Relaxed structures from a DFT study of interstitial H in amorphous In-Ga-Zn oxide (In:Ga:Zn = 1:3:2)

They can include metastable forms and reference structures, such as a clean host or a free molecule. Learned potentials proposed many of the starting structures, and made any amorphous part.

A periodic cell (Ga36HIn12O96Zn24, charge +1), relaxed in r2SCAN:
169
Lattice="12.777 0 0 0 12.777 0 0 0 12.777" pbc="T T T"
O 10.195 9.028 0.018
O 1.008 12.532 0.169
O 10.415 1.159 0.332
Ga 6.818 2.52 0.323
O 2.792 7.274 0.37
O 0.463 9.443 0.358
O 8.786 11.279 0.373
Ga 2.433 5.286 0.793
O 5.15 8.466 0.816
O 3.1 10.237 0.936
O 3.638 0.98 1.041
O 1.464 3.117 1.091
O 9.774 6.296 1.281
Zn 1.088 10.949 1.336
O 5.765 11.466 1.279
Ga 7.416 12.229 1.25
Zn 1.663 1.092 1.413
Zn 8.23 5.097 1.37
In 11.753 5.729 1.405
O 6.593 6.029 1.635
Ga 6.802 7.875 1.584
Ga 3.489 8.604 1.728
O 3.808 4.675 1.812
O 1.013 5.78 1.913
In 9.811 9.917 1.898
Zn 11.324 0.551 1.984
O 6.16 2.55 2.043
Zn 4.176 2.748 1.953
O 11.483 11.386 2.162
In 3.962 11.925 2.249
O 8.061 8.943 2.54
Ga 0.448 3.328 2.632
O 11.49 3.962 2.608
O 0.224 1.455 2.767
O 8.579 3.814 2.751
O 1.88 12.03 2.836
O 8.033 11.95 2.941
In 4.988 5.898 3.079
O 3.306 7.434 3.12
O 11.214 8.98 3.242
O 10.148 1.254 3.325
Ga 10.09 3.037 3.393
Ga 7.021 3.214 3.537
O 6.031 7.789 3.54
O 3.687 10.135 3.525
O 3.371 2.336 3.706
Ga 11.84 10.645 3.828
O 5.138 12.642 3.836
In 1.534 6.366 3.95
O 12.147 6.432 4.088
Ga 6.645 11.707 4.122
O 1.084 4.091 4.175
O 5.975 4.512 4.298
Zn 9.256 0.006 4.389
Zn 0.98 0.726 4.357
Ga 7.543 8.603 4.402
Zn 4.558 8.721 4.415
Ga 2.355 11.001 4.484
Ga 2.836 3.728 4.728
Ga 10.851 7.851 4.691
O 0.637 10.329 4.681
O 7.729 2.274 4.943
O 3.446 5.449 4.904
Zn 4.182 1.093 4.968
O 10.629 11.471 4.999
O 9.239 8.909 5.056
O 6.535 10.116 5.091
O 10.357 3.546 5.18
Ga 11.497 5.065 5.217
O 2.489 -0.001 5.364
O 10.094 6.292 5.416
O 7.644 12.436 5.557
O 1.56 7.293 5.834
O 12.604 1.302 5.865
O 7.281 7.334 5.997
Zn 6.236 5.008 6.084
Ga 8.813 3.21 6.164
O 4.501 8.138 6.221
Zn 0.754 9.006 6.163
Ga 10.088 10.179 6.227
O 5.277 1.972 6.3
O 11.459 8.807 6.303
O 2.781 10.443 6.277
O 2.448 3.148 6.442
Ga 6.915 1.141 6.522
Ga 0.631 2.803 6.633
O 12.487 4.427 6.658
O 8.046 4.761 6.747
Ga 8.797 6.46 6.671
Ga 6.979 10.953 6.843
In 3.221 6.48 6.857
Ga 2.421 12.113 7.188
Ga 11.937 0.296 7.308
Ga 6.05 7.827 7.262
O 8.337 1.94 7.412
O 8.655 10.428 7.389
O 5.253 5.856 7.528
Ga 3.857 9.535 7.479
Zn 3.971 2.608 7.561
O 5.803 9.739 7.795
O 11.08 11.384 7.775
O 0.703 12.132 7.826
O 6.364 12.479 7.754
O 3.232 0.8 8.091
O 9.565 7.152 8.136
O 0.759 9.186 8.118
Zn 11.273 8.017 8.193
Zn 0.347 5.11 8.313
O 10.866 1.31 8.417
O 0.568 2.251 8.395
O 3.192 8.123 8.451
O 2.149 5.77 8.624
O 3.458 11.041 8.648
Ga 12.627 10.657 8.728
Zn 4.771 12.515 8.797
O 12.483 6.809 9.148
Ga 1.462 7.646 9.051
O 6.531 7.587 9.058
Zn 8.999 1.499 9.159
O 4.387 3.56 9.223
In 9.525 10.822 9.268
Zn 2.014 1.54 9.376
Ga 5.838 5.856 9.37
Ga 11.747 2.491 9.51
O 11.252 9.541 9.632
Zn 8.476 7.28 9.713
O 7.502 5.267 9.842
Zn 6.266 9.468 9.794
O 12.53 4.144 9.939
O 8.358 9.319 10.109
O 7.295 2.352 10.155
Zn 3.127 4.929 10.172
Ga 5.493 2.603 10.291
O 5.107 0.733 10.448
O 9.933 3.031 10.362
In 2.622 10.198 10.359
O 0.694 11.18 10.391
O 8.867 12.609 10.356
Ga 8.273 3.875 10.653
O 4.661 5.959 10.742
O 1.514 8.432 10.754
Zn 6.933 0.055 10.934
In 11.62 5.761 10.88
O 4.423 9.178 10.882
O 12.478 1.576 10.992
O 2.456 1.965 11.146
O 9.706 6.489 11.063
O 6.506 10.935 11.201
Ga 12.767 12.602 11.454
In 11.811 9.63 11.649
O 11.17 11.663 11.559
O 3.351 11.926 11.664
O 2.016 4.949 11.79
Ga 3.885 1.107 11.949
In 0.789 3.242 11.855
Zn 4.426 7.453 11.856
Zn 8.078 9.822 11.953
Ga 9.674 12.611 12.107
O 5.198 2.662 12.15
H 2.545 11.97 12.239
Zn 10.296 2.919 12.403
O 12.348 6.975 12.425
O 11.686 4.256 12.535
Ga 1.174 7.856 12.49
In 4.934 10.409 12.488
O 8.207 3.697 12.57
Ga 9.384 7.37 12.63
O 7.661 8.046 12.665
O 7.465 0.8 12.768

A periodic cell (Ga36HIn12O96Zn24, charge +1), relaxed in HSE06:
169
Lattice="12.777 0 0 0 12.777 0 0 0 12.777" pbc="T T T"
O 7.434 0.794 0.006
O 10.222 9.023 0.04
O 1.035 12.515 0.165
O 10.387 1.154 0.337
Ga 6.806 2.517 0.327
O 2.786 7.253 0.333
O 0.471 9.435 0.331
O 8.78 11.274 0.364
Ga 2.425 5.271 0.791
O 5.168 8.437 0.776
O 3.654 0.961 1.049
O 3.126 10.19 0.957
O 1.45 3.091 1.105
Ga 7.408 12.212 1.246
O 9.805 6.275 1.257
Zn 1.176 10.916 1.301
O 5.763 11.44 1.27
Zn 8.244 5.095 1.367
In 11.772 5.69 1.378
Zn 1.677 1.052 1.452
O 6.61 6.036 1.637
Ga 6.816 7.873 1.572
Ga 3.504 8.529 1.663
O 3.813 4.682 1.798
O 1.018 5.793 1.91
In 9.805 9.905 1.901
Zn 11.285 0.549 1.998
O 6.165 2.584 2.048
Zn 4.18 2.745 1.959
O 11.397 11.384 2.19
In 3.985 11.9 2.263
O 8.06 8.947 2.536
Ga 0.436 3.292 2.642
O 11.491 3.943 2.593
O 0.213 1.427 2.784
O 8.58 3.835 2.772
O 1.908 12.025 2.807
O 8.019 11.957 2.936
In 4.999 5.896 3.05
O 3.32 7.425 3.095
O 10.136 1.275 3.347
O 11.201 8.971 3.251
Ga 10.085 3.054 3.409
Ga 7.018 3.244 3.545
O 6.028 7.796 3.528
O 3.699 10.176 3.575
O 3.376 2.357 3.711
Ga 11.814 10.636 3.831
O 5.152 12.656 3.82
In 1.532 6.355 3.947
O 12.162 6.421 4.121
Ga 6.649 11.723 4.129
O 1.076 4.084 4.162
O 5.974 4.55 4.294
Zn 0.939 0.725 4.396
Ga 7.529 8.609 4.392
Zn 4.528 8.7 4.388
Zn 9.26 12.772 4.383
Ga 2.346 11.018 4.485
Ga 2.816 3.732 4.734
Ga 10.862 7.837 4.692
O 0.623 10.364 4.666
Zn 4.174 1.09 4.949
O 3.414 5.451 4.911
O 7.712 2.316 4.958
O 10.606 11.448 5.008
O 9.223 8.867 5.061
O 6.566 10.133 5.094
O 10.355 3.56 5.191
Ga 11.504 5.065 5.242
O 2.471 0 5.362
O 10.108 6.292 5.43
O 7.642 12.458 5.556
O 1.585 7.33 5.796
O 12.584 1.303 5.903
O 7.264 7.319 5.996
Zn 6.278 5.102 6.061
Ga 8.805 3.232 6.173
O 4.5 8.155 6.213
Zn 0.753 9.027 6.151
Ga 10.062 10.147 6.209
O 5.269 1.938 6.299
O 11.452 8.815 6.288
O 2.744 10.45 6.289
O 2.433 3.126 6.434
Ga 6.918 1.152 6.524
Ga 0.625 2.796 6.664
O 12.498 4.423 6.67
Ga 8.809 6.491 6.671
O 8.064 4.791 6.759
In 3.216 6.506 6.845
Ga 6.985 10.965 6.84
Ga 2.406 12.116 7.189
Ga 11.928 0.298 7.343
Ga 6.041 7.845 7.257
O 8.335 1.955 7.413
O 8.659 10.44 7.384
Zn 3.968 2.596 7.542
O 5.248 5.88 7.527
Ga 3.85 9.548 7.463
O 5.798 9.749 7.783
O 11.08 11.398 7.809
O 0.697 12.134 7.835
O 6.374 12.48 7.755
O 3.228 0.788 8.085
O 9.568 7.207 8.122
O 0.707 9.172 8.114
Zn 11.297 8.037 8.204
Zn 0.351 5.112 8.328
O 10.867 1.327 8.436
O 0.573 2.251 8.422
O 3.171 8.141 8.421
O 2.152 5.788 8.607
O 3.457 11.039 8.647
Ga 12.623 10.664 8.742
Zn 4.773 12.518 8.79
O 6.544 7.604 9.045
Ga 1.457 7.652 9.042
Zn 8.995 1.513 9.165
O 4.354 3.514 9.228
O 12.487 6.806 9.16
In 9.527 10.827 9.257
Zn 2.03 1.531 9.381
Ga 5.86 5.878 9.352
Ga 11.751 2.493 9.531
Zn 8.496 7.298 9.708
O 11.252 9.563 9.661
O 7.508 5.279 9.849
Zn 6.27 9.481 9.781
O 12.521 4.145 9.943
O 8.364 9.342 10.105
O 7.278 2.365 10.152
Zn 3.133 4.923 10.153
Ga 5.477 2.586 10.296
O 9.918 3.04 10.368
In 2.627 10.206 10.351
O 0.708 11.192 10.388
O 8.873 12.6 10.362
O 5.105 0.719 10.459
Ga 8.255 3.876 10.658
O 4.67 5.953 10.707
O 1.543 8.433 10.739
In 11.625 5.753 10.88
O 4.417 9.187 10.876
Zn 6.933 0.043 10.952
O 12.471 1.58 11.017
O 9.735 6.513 11.057
O 2.444 1.924 11.164
O 6.496 10.923 11.208
Ga 0.012 12.607 11.461
O 11.192 11.679 11.581
In 11.8 9.662 11.665
O 3.353 11.9 11.679
O 2.034 4.904 11.793
Zn 4.426 7.449 11.809
In 0.798 3.222 11.873
Zn 8.072 9.82 11.949
Ga 3.885 1.095 11.963
Ga 9.68 12.599 12.109
O 5.192 2.648 12.15
H 2.54 11.974 12.235
Zn 10.293 2.908 12.389
O 12.372 6.939 12.419
O 11.697 4.236 12.524
Ga 1.17 7.85 12.459
In 4.929 10.397 12.485
O 8.189 3.693 12.569
Ga 9.415 7.372 12.63
O 7.696 8.044 12.672

A periodic cell (Ga36HIn12O96Zn24, net moment 1 μB), relaxed in r2SCAN:
169
Lattice="12.777 0 0 0 12.777 0 0 0 12.777" pbc="T T T"
O 7.454 0.793 0.001
O 10.208 9.031 0.03
O 10.382 1.169 0.3
Ga 6.838 2.536 0.324
O 2.761 7.206 0.294
O 0.492 9.469 0.304
O 8.763 11.269 0.341
O 0.63 12.652 0.35
O 5.151 8.378 0.739
Ga 2.398 5.188 0.767
O 3.64 0.931 1.001
O 3.126 10.146 1.034
O 1.474 3.148 1.083
Zn 1.284 10.994 1.161
Ga 7.408 12.209 1.248
O 9.784 6.296 1.266
O 5.791 11.383 1.283
Zn 8.254 5.089 1.365
In 11.757 5.727 1.398
Zn 1.698 1.071 1.459
O 6.612 6.004 1.639
Ga 6.797 7.849 1.559
Ga 3.485 8.449 1.607
Zn 4.211 2.731 1.844
O 3.81 4.669 1.788
Zn 11.402 0.534 1.886
O 1.015 5.77 1.901
In 9.766 9.927 1.906
O 6.183 2.523 2.048
O 11.336 11.387 2.183
In 4.015 11.898 2.264
O 8.045 8.911 2.536
Ga 0.454 3.332 2.632
O 11.495 3.966 2.612
O 0.241 1.477 2.784
O 8.593 3.809 2.752
O 1.93 12.067 2.81
O 8.057 11.907 2.929
In 4.989 5.878 3.063
O 3.297 7.448 3.105
O 11.207 8.972 3.236
O 10.188 1.23 3.261
Ga 10.1 3.003 3.373
Ga 7.03 3.2 3.527
O 6.01 7.779 3.521
O 3.387 2.354 3.644
O 3.781 10.282 3.673
Ga 11.823 10.649 3.799
O 5.234 12.736 3.772
In 1.518 6.366 3.929
O 12.132 6.426 4.056
Ga 6.667 11.713 4.124
O 1.09 4.091 4.176
O 5.975 4.496 4.281
Zn 9.295 12.767 4.34
Zn 0.985 0.729 4.361
Ga 7.526 8.599 4.395
Zn 4.527 8.721 4.363
Ga 2.35 11.049 4.498
Ga 2.852 3.722 4.699
Ga 10.845 7.861 4.685
O 0.626 10.378 4.652
Zn 4.192 1.107 4.909
O 7.746 2.264 4.928
O 3.437 5.455 4.867
O 10.634 11.469 5.01
O 9.226 8.912 5.054
O 6.554 10.124 5.09
O 10.35 3.533 5.164
Ga 11.475 5.062 5.176
O 2.507 0.033 5.385
O 10.085 6.297 5.398
O 7.671 12.439 5.556
O 12.593 1.312 5.841
O 1.548 7.337 5.783
O 7.269 7.334 5.983
Zn 6.235 4.998 6.059
Ga 8.808 3.207 6.157
O 4.493 8.163 6.186
Zn 0.76 9.062 6.152
Ga 10.079 10.185 6.227
O 5.275 1.983 6.255
O 11.452 8.814 6.299
O 2.7 10.449 6.306
O 2.456 3.148 6.424
Ga 6.904 1.138 6.495
Ga 0.626 2.826 6.583
O 12.483 4.449 6.617
O 8.045 4.768 6.727
Ga 8.79 6.471 6.657
In 3.203 6.513 6.807
Ga 6.974 10.952 6.843
Ga 6.022 7.82 7.243
Ga 2.419 12.14 7.218
Ga 11.941 0.331 7.318
O 8.279 1.972 7.418
O 8.649 10.431 7.396
Zn 4.004 2.608 7.547
O 5.22 5.843 7.465
Ga 3.843 9.559 7.464
O 6.321 12.482 7.726
O 5.795 9.731 7.786
O 11.07 11.408 7.795
O 0.693 12.147 7.828
O 3.224 0.84 8.126
O 9.559 7.138 8.132
O 0.727 9.207 8.11
Zn 11.257 8.039 8.198
O 0.475 2.197 8.325
Zn 0.299 5.16 8.274
O 10.798 1.339 8.363
O 3.183 8.123 8.394
O 2.113 5.808 8.556
O 3.452 11.061 8.643
Ga 12.611 10.682 8.74
Zn 4.763 12.535 8.835
O 6.494 7.528 9.03
Ga 1.461 7.686 9.027
Zn 8.938 1.483 9.15
O 4.554 3.594 9.171
O 12.478 6.839 9.152
Zn 1.981 1.679 9.343
Ga 5.785 5.768 9.307
In 9.513 10.822 9.282
Ga 11.659 2.518 9.475
H 2.165 3.525 9.459
O 11.24 9.542 9.637
Zn 8.436 7.247 9.698
Zn 6.242 9.429 9.784
O 12.463 4.159 9.865
O 7.455 5.245 9.852
Zn 3.063 4.838 10.084
O 8.338 9.289 10.087
O 7.266 2.307 10.194
O 9.896 3.034 10.334
O 8.813 12.609 10.333
Ga 5.458 2.611 10.418
In 2.621 10.274 10.413
O 0.655 11.216 10.413
O 5.048 0.756 10.513
Ga 8.233 3.849 10.648
O 4.547 5.916 10.632
O 1.554 8.454 10.726
O 4.441 9.134 10.832
O 12.403 1.604 10.947
In 11.606 5.762 10.863
Zn 6.889 0.054 10.957
O 9.694 6.49 11.05
O 2.333 1.76 11.195
O 6.509 10.925 11.18
O 11.102 11.692 11.473
Ga 12.72 12.643 11.458
Zn 4.378 7.415 11.739
In 11.79 9.694 11.657
O 3.424 11.711 11.696
O 1.985 4.88 11.753
Ga 3.686 0.739 11.903
In 0.746 3.192 11.851
Zn 8.054 9.815 11.928
Ga 9.623 12.627 12.088
O 5.251 2.836 12.218
Zn 10.267 2.93 12.388
O 12.347 6.96 12.413
Ga 1.156 7.862 12.437
O 11.682 4.249 12.518
In 4.925 10.374 12.462
O 8.257 3.696 12.571
Ga 9.4 7.379 12.617
O 7.675 8.038 12.658

A periodic cell (Ga36HIn12O96Zn24, net moment 1 μB), relaxed in HSE06:
169
Lattice="12.777 0 0 0 12.777 0 0 0 12.777" pbc="T T T"
O 7.448 0.789 0.012
O 10.241 9.027 0.055
O 10.375 1.163 0.3
Ga 6.833 2.53 0.328
O 2.76 7.2 0.276
O 0.497 9.466 0.272
O 8.763 11.266 0.344
O 0.639 12.641 0.352
O 5.165 8.369 0.727
Ga 2.394 5.192 0.764
O 3.641 0.912 1.002
O 3.144 10.117 1.034
O 1.458 3.125 1.092
Zn 1.321 10.983 1.126
O 9.814 6.277 1.24
Ga 7.4 12.198 1.244
O 5.784 11.377 1.267
Zn 8.266 5.089 1.36
In 11.775 5.685 1.356
Zn 1.699 1.044 1.491
O 6.628 6.016 1.639
Ga 6.809 7.856 1.558
Ga 3.5 8.419 1.586
Zn 4.216 2.729 1.833
O 3.812 4.676 1.773
Zn 11.373 0.535 1.904
O 1.015 5.779 1.896
In 9.773 9.912 1.907
O 6.192 2.546 2.055
O 11.292 11.388 2.211
In 4.022 11.873 2.263
O 8.051 8.921 2.538
Ga 0.45 3.311 2.638
O 11.499 3.957 2.6
O 0.236 1.461 2.811
O 8.595 3.825 2.764
O 1.952 12.049 2.784
O 8.032 11.927 2.929
In 5 5.874 3.034
O 3.315 7.42 3.082
O 10.179 1.25 3.28
O 11.198 8.971 3.251
Ga 10.099 3.021 3.384
Ga 7.029 3.227 3.534
O 6.015 7.784 3.514
O 3.404 2.372 3.642
O 3.769 10.264 3.674
Ga 11.804 10.645 3.812
O 5.212 12.709 3.773
In 1.524 6.352 3.929
O 12.154 6.423 4.1
Ga 6.662 11.723 4.133
O 1.097 4.097 4.156
O 5.984 4.536 4.278
Zn 9.287 12.763 4.332
Zn 0.953 0.732 4.401
Ga 7.518 8.603 4.389
Zn 4.505 8.692 4.352
Ga 2.345 11.05 4.48
Ga 2.845 3.723 4.698
Ga 10.86 7.846 4.688
O 0.614 10.412 4.655
Zn 4.184 1.106 4.895
O 7.729 2.298 4.941
O 3.423 5.451 4.887
O 10.611 11.454 5.02
O 9.216 8.871 5.062
O 6.58 10.135 5.096
O 10.349 3.545 5.171
Ga 11.484 5.061 5.199
O 2.487 0.021 5.37
O 10.096 6.294 5.407
O 7.657 12.458 5.557
O 1.584 7.365 5.751
O 12.583 1.314 5.889
Zn 6.271 5.084 6.045
O 7.258 7.319 5.984
Zn 0.762 9.068 6.141
Ga 8.802 3.223 6.161
O 4.501 8.167 6.187
Ga 10.055 10.154 6.208
O 5.264 1.946 6.265
O 11.449 8.821 6.288
O 2.699 10.451 6.299
O 2.446 3.108 6.4
Ga 6.903 1.147 6.509
Ga 0.629 2.82 6.621
O 12.498 4.443 6.622
O 8.064 4.788 6.736
Ga 8.803 6.49 6.655
In 3.206 6.524 6.804
Ga 6.981 10.964 6.845
Ga 6.025 7.836 7.244
Ga 2.408 12.122 7.199
Ga 11.92 0.312 7.331
O 8.291 1.975 7.415
O 8.66 10.448 7.393
Zn 3.984 2.585 7.544
O 5.23 5.864 7.486
Ga 3.842 9.561 7.455
O 6.34 12.48 7.743
O 5.795 9.739 7.777
O 11.081 11.415 7.817
O 0.699 12.174 7.855
O 3.228 0.798 8.101
O 9.565 7.186 8.114
O 0.706 9.213 8.105
Zn 11.278 8.06 8.204
Zn 0.3 5.165 8.284
O 10.824 1.353 8.374
O 0.523 2.263 8.381
O 3.172 8.129 8.371
O 2.115 5.819 8.542
O 3.448 11.044 8.643
Ga 12.618 10.693 8.756
Zn 4.765 12.524 8.833
O 6.527 7.56 9.023
Ga 1.46 7.693 9.015
Zn 8.946 1.492 9.152
O 4.43 3.515 9.209
O 12.486 6.848 9.154
H 1.961 3.56 9.294
Ga 5.825 5.822 9.316
In 9.521 10.834 9.274
Zn 1.977 1.531 9.353
Ga 11.666 2.525 9.494
Zn 8.47 7.282 9.692
O 11.245 9.564 9.655
O 7.475 5.249 9.848
Zn 6.244 9.451 9.778
O 12.418 4.18 9.859
Zn 3.075 4.856 10.081
O 8.352 9.324 10.089
O 7.221 2.311 10.184
O 9.868 3.016 10.333
O 8.822 12.606 10.336
Ga 5.41 2.595 10.431
In 2.626 10.269 10.406
O 0.666 11.234 10.414
O 5.029 0.733 10.532
Ga 8.201 3.83 10.646
O 4.591 5.915 10.63
O 1.577 8.455 10.71
O 4.445 9.136 10.831
In 11.608 5.774 10.861
Zn 6.888 0.062 10.966
O 12.406 1.611 10.962
O 9.725 6.537 11.044
O 2.33 1.745 11.188
O 6.499 10.927 11.187
O 11.111 11.701 11.485
Ga 12.723 12.649 11.472
Zn 4.397 7.413 11.731
In 11.781 9.718 11.664
O 3.404 11.687 11.705
O 1.999 4.844 11.757
Ga 3.661 0.714 11.913
In 0.765 3.174 11.863
Zn 8.042 9.825 11.928
Ga 9.622 12.621 12.092
O 5.252 2.832 12.23
Zn 10.261 2.921 12.371
O 12.376 6.934 12.405
Ga 1.161 7.863 12.413
O 11.691 4.231 12.498
In 4.917 10.369 12.456
O 8.245 3.688 12.565
Ga 9.423 7.39 12.622
O 7.705 8.051 12.672

A periodic cell (Ga36HIn12O96Zn24, charge -1), relaxed in r2SCAN:
169
Lattice="12.777 0 0 0 12.777 0 0 0 12.777" pbc="T T T"
O 7.386 0.792 0.04
O 10.227 9.037 0.027
Ga 6.834 2.553 0.327
O 2.766 7.188 0.258
O 0.513 9.445 0.32
O 8.77 11.263 0.333
O 10.319 1.154 0.356
O 0.649 12.63 0.369
O 5.164 8.339 0.705
Ga 2.376 5.189 0.775
O 3.663 0.931 0.971
O 3.155 10.129 1.039
O 1.47 3.131 1.111
Zn 1.318 10.976 1.154
O 9.789 6.311 1.277
O 5.818 11.323 1.296
Ga 7.416 12.197 1.252
Zn 8.268 5.088 1.364
In 11.754 5.717 1.404
Zn 1.714 1.047 1.481
Ga 6.804 7.842 1.554
Ga 3.497 8.414 1.557
O 6.624 6 1.651
Zn 4.196 2.736 1.84
O 3.801 4.676 1.776
Zn 11.387 0.524 1.902
O 1.008 5.804 1.905
In 9.761 9.915 1.906
O 6.165 2.553 2.046
O 11.319 11.379 2.184
In 4.042 11.89 2.248
O 8.042 8.903 2.543
Ga 0.437 3.299 2.649
O 11.484 3.951 2.617
O 0.23 1.448 2.795
O 8.588 3.827 2.777
O 1.964 12.072 2.79
O 8.067 11.898 2.933
In 4.98 5.881 3.053
O 3.296 7.458 3.081
O 11.208 8.963 3.244
O 10.192 1.232 3.292
Ga 10.086 3.003 3.395
Ga 7.019 3.205 3.527
O 5.997 7.784 3.514
O 3.365 2.371 3.636
O 3.807 10.323 3.702
O 5.254 12.766 3.744
Ga 11.817 10.647 3.796
In 1.504 6.378 3.919
O 12.115 6.418 4.068
Ga 6.667 11.721 4.123
O 1.065 4.088 4.179
O 5.942 4.487 4.271
Zn 4.503 8.721 4.342
Zn 0.952 0.743 4.399
Ga 7.508 8.598 4.404
Zn 9.292 12.766 4.357
Ga 2.36 11.082 4.5
O 0.631 10.407 4.636
Ga 2.827 3.729 4.706
Ga 10.835 7.859 4.696
O 3.397 5.472 4.846
Zn 4.184 1.118 4.887
O 7.745 2.273 4.926
O 10.624 11.456 5.003
O 9.215 8.907 5.052
O 6.554 10.136 5.091
O 10.333 3.54 5.184
Ga 11.465 5.058 5.193
O 2.502 0.065 5.38
O 10.079 6.299 5.425
O 7.668 12.447 5.557
O 1.538 7.394 5.74
O 12.574 1.346 5.851
O 7.25 7.35 5.98
Zn 6.194 4.96 6.054
Zn 0.747 9.109 6.147
O 5.269 1.988 6.221
Ga 8.786 3.213 6.173
O 4.478 8.19 6.175
Ga 10.069 10.186 6.221
O 11.435 8.821 6.308
O 2.704 10.488 6.307
O 2.458 3.169 6.441
Ga 6.887 1.142 6.49
Ga 0.632 2.831 6.626
O 12.476 4.448 6.633
O 8.01 4.777 6.723
Ga 8.759 6.481 6.658
In 3.168 6.566 6.79
Ga 6.966 10.942 6.849
Ga 2.44 12.186 7.23
Ga 5.986 7.768 7.258
Ga 11.992 0.417 7.406
O 8.238 1.988 7.433
O 5.164 5.86 7.394
Ga 3.862 9.595 7.445
O 8.65 10.436 7.391
Zn 4.058 2.68 7.566
O 6.316 12.481 7.72
O 5.81 9.707 7.792
O 11.066 11.457 7.843
O 0.701 12.114 7.774
O 3.256 0.891 8.114
O 9.519 7.136 8.144
O 0.68 9.21 8.099
Zn 11.211 8.045 8.226
O 0.415 2.08 8.322
Zn 0.259 5.196 8.277
O 10.741 1.378 8.383
O 3.161 8.204 8.4
O 2.041 5.914 8.509
O 3.482 11.1 8.633
Ga 12.599 10.703 8.737
Zn 4.772 12.58 8.848
O 5.075 3.635 8.971
O 6.447 7.424 9.028
Ga 1.425 7.715 9.007
Zn 8.922 1.468 9.161
Ga 5.737 5.55 9.247
O 12.422 6.847 9.182
Zn 2.059 1.867 9.318
H 2.572 3.475 9.333
In 9.504 10.803 9.282
Ga 11.648 2.524 9.499
Zn 8.371 7.156 9.708
O 11.234 9.551 9.657
Zn 6.252 9.363 9.773
O 12.514 4.143 9.863
O 7.448 5.215 9.903
Zn 2.898 4.911 10.083
O 8.317 9.253 10.071
O 7.376 2.22 10.296
Ga 5.561 2.63 10.395
O 9.944 3.111 10.367
In 2.651 10.242 10.366
O 0.694 11.223 10.389
O 8.844 12.572 10.36
O 5.031 0.805 10.528
O 4.489 5.854 10.568
Ga 8.267 3.845 10.693
O 1.534 8.456 10.719
O 4.464 9.104 10.822
In 11.599 5.722 10.875
Zn 6.905 0.062 10.995
O 12.294 1.615 11.018
O 9.69 6.467 11.059
O 2.171 1.584 11.224
O 6.513 10.93 11.165
Ga 0.044 12.673 11.442
O 11.188 11.706 11.507
Zn 4.39 7.36 11.663
In 11.822 9.708 11.666
O 3.451 11.663 11.675
O 1.901 4.888 11.793
Ga 3.634 0.697 11.872
In 0.742 3.153 11.87
Zn 8.054 9.816 11.907
Ga 9.686 12.592 12.089
O 5.307 2.953 12.17
Zn 10.295 2.898 12.4
O 12.33 6.953 12.414
Ga 1.147 7.835 12.425
O 11.688 4.237 12.54
In 4.949 10.345 12.452
O 8.286 3.691 12.612
Ga 9.423 7.384 12.611
O 7.698 8.045 12.664
